Relaxed structures from a DFT study of gaseous SnMe2(iPr); name: isopropyldimethyltin

They can include metastable forms and fragments. An ion may have rearranged or come apart. Learned potentials proposed many of the starting structures.

The neutral form of SnMe2(iPr) (5 C, 13 H and 1 Sn atoms, doublet), relaxed in ωB97X-D3(BJ):
19
pbc="F F F"
Sn -0.363 0.978 0.871
C -1.384 -0.704 1.754
H -1.667 -1.413 0.958
H -2.3 -0.377 2.268
H -0.743 -1.228 2.477
C -1.77 1.939 -0.451
H -2.579 2.418 0.118
H -1.274 2.703 -1.068
H -2.214 1.182 -1.118
C 0.643 -0.507 -1.584
C 1.247 0.156 -0.341
C 2.099 -0.823 0.47
H -0.042 -1.33 -1.31
H 0.073 0.207 -2.2
H 1.431 -0.944 -2.224
H 1.876 1.004 -0.659
H 2.565 -0.339 1.343
H 2.909 -1.254 -0.146
H 1.492 -1.667 0.843

The cation of SnMe2(iPr) (5 C, 13 H and 1 Sn atoms, charge +1, singlet), relaxed in ωB97X-D3(BJ):
19
pbc="F F F"
Sn -0.43 -0.816 0.009
C 0.135 -2.054 1.611
H 0.284 -3.08 1.236
H -0.679 -2.082 2.353
H 1.059 -1.696 2.084
C -2.238 -1.269 -0.964
H -3.058 -1.256 -0.228
H -2.449 -0.553 -1.769
H -2.175 -2.287 -1.38
C 1.987 1.011 0.299
C 0.751 0.85 -0.591
C -0.136 2.106 -0.641
H 2.598 1.852 -0.066
H 2.626 0.114 0.297
H 1.713 1.235 1.343
H 1.062 0.595 -1.62
H -0.497 2.396 0.359
H -1.007 1.984 -1.304
H 0.454 2.952 -1.028

The anion of SnMe2(iPr) (5 C, 13 H and 1 Sn atoms, charge -1, singlet), relaxed in ωB97X-D3(BJ):
19
pbc="F F F"
Sn 0.769 0.424 -1.192
C 1.838 -1.485 -0.759
H 2.224 -1.932 -1.693
H 1.151 -2.212 -0.288
H 2.698 -1.33 -0.084
C -0.916 -0.606 -2.227
H -1.747 0.088 -2.45
H -0.576 -1.038 -3.186
H -1.308 -1.428 -1.6
C 0.69 0.733 1.931
C -0.279 0.44 0.787
C -1.451 1.419 0.792
H 1.51 -0.006 1.965
H 0.198 0.731 2.928
H 1.159 1.727 1.805
H -0.674 -0.588 0.909
H -1.102 2.452 0.602
H -2 1.435 1.759
H -2.183 1.178 0.001

The neutral form of SnMe(iPr) (4 C, 10 H and 1 Sn atoms, singlet), relaxed in ωB97X-D3(BJ):
15
pbc="F F F"
Sn 1.967 0.52 -0.11
C 1.614 -1.496 0.63
H 1.331 -1.432 1.696
H 2.509 -2.131 0.557
H 0.78 -1.989 0.105
C -0.697 0.382 -1.526
C -0.159 1.047 -0.253
C -0.983 0.665 0.977
H -0.668 -0.719 -1.45
H -0.121 0.667 -2.426
H -1.749 0.661 -1.72
H -0.205 2.142 -0.389
H -0.606 1.143 1.897
H -0.971 -0.425 1.145
H -2.042 0.965 0.867

The cation of SnMe(iPr) (4 C, 10 H and 1 Sn atoms, charge +1, doublet), relaxed in ωB97X-D3(BJ):
15
pbc="F F F"
Sn 1.769 0.392 0.114
C 1.741 -1.663 0.665
H 1.544 -1.724 1.749
H 2.706 -2.145 0.455
H 0.934 -2.182 0.124
C -0.713 0.397 -1.554
C -0.285 1.138 -0.293
C -1.059 0.791 0.972
H -0.696 -0.698 -1.429
H -0.113 0.671 -2.436
H -1.759 0.673 -1.78
H -0.198 2.221 -0.453
H -0.697 1.334 1.859
H -1.06 -0.291 1.184
H -2.114 1.086 0.825

The anion of SnMe(iPr) (4 C, 10 H and 1 Sn atoms, charge -1, doublet), relaxed in ωB97X-D3(BJ):
15
pbc="F F F"
Sn -0.3 0.718 1.77
C 0.403 2.523 0.644
H 0.372 3.42 1.288
H -0.243 2.708 -0.234
H 1.44 2.4 0.286
C 0.856 -0.61 -0.857
C -0.469 -0.517 -0.102
C -1.02 -1.908 0.207
H 0.778 -1.215 -1.789
H 1.634 -1.082 -0.229
H 1.234 0.387 -1.141
H -1.198 0.02 -0.739
H -0.345 -2.454 0.892
H -1.14 -2.538 -0.702
H -2.003 -1.852 0.707
